Relaxed crystal structures

FrLaS2 (R-3m), relaxed in r2SCAN+rVV10:
{"group": "R-3m", "cell": {"a": 4.322, "c": 24.585}, "sites": [["Fr", "3a", 0, 0, 0], ["La", "3b", 0, 0, 0.5], ["S", "6c", 0, 0, 0.2282]]}

CsLaS2 (P63/mmc), relaxed in r2SCAN+rVV10:
{"group": "P6_3/mmc", "cell": {"a": 4.277, "c": 16.395}, "sites": [["Cs", "2b", 0, 0, 0.25], ["La", "2a", 0, 0, 0], ["S", "4f", "1/3", "2/3", 0.0945]]}

CsLaS2 (R3m), relaxed in r2SCAN+rVV10:
{"group": "R3m", "cell": {"a": 4.292, "c": 24.335}, "sites": [["Cs", "3a", 0, 0, 0.168], ["La", "3a", 0, 0, -0.0005], ["S", "3a", 0, 0, 0.3956], ["S", "3a", 0, 0, 0.6028]]}

FrLaS2 (P63/mmc), relaxed in r2SCAN+rVV10:
{"group": "P6_3/mmc", "cell": {"a": 4.293, "c": 16.658}, "sites": [["Fr", "2b", 0, 0, 0.25], ["La", "2a", 0, 0, 0], ["S", "4f", "1/3", "2/3", 0.0924]]}

CsLaS2 (P-3m1), relaxed in r2SCAN+rVV10:
{"group": "P-3m1", "cell": {"a": 4.279, "c": 8.205}, "sites": [["Cs", "1b", 0, 0, 0.5], ["La", "1a", 0, 0, 0], ["S", "2d", "1/3", "2/3", 0.1886]]}

FrScS2 (C2/c), relaxed in r2SCAN:
{"group": "C2/c", "cell": {"a": 8.146, "b": 12.435, "c": 6.457, "beta": 114.81}, "sites": [["Fr", "4e", 0, 0.3542, 0.25], ["Sc", "4e", 0, 0.9898, 0.25], ["S", "8f", 0.1826, 0.0985, 0.1126]]}

FrScS2 (I-42d), relaxed in r2SCAN:
{"group": "I-42d", "cell": {"a": 7.525, "c": 9.837}, "sites": [["Fr", "4b", 0, 0, 0.5], ["Sc", "4a", 0, 0, 0], ["S", "8d", 0.1236, 0.25, 0.125]]}

FrLaS2 (R3m), relaxed in r2SCAN+rVV10:
{"group": "R3m", "cell": {"a": 4.306, "c": 24.754}, "sites": [["Fr", "3a", 0, 0, 0.1683], ["La", "3a", 0, 0, 0.0001], ["S", "3a", 0, 0, 0.3946], ["S", "3a", 0, 0, 0.6047]]}

CsLaS2 (R3m), relaxed in r2SCAN+rVV10:
{"group": "R3m", "cell": {"a": 4.285, "c": 48.954}, "sites": [["Cs", "3a", 0, 0, 0.0838], ["Cs", "3a", 0, 0, 0.2511], ["La", "3a", 0, 0, 0], ["La", "3a", 0, 0, 0.1674], ["S", "3a", 0, 0, 0.3647], ["S", "3a", 0, 0, 0.6352], ["S", "3a", 0, 0, 0.5321], ["S", "3a", 0, 0, 0.8024]]}
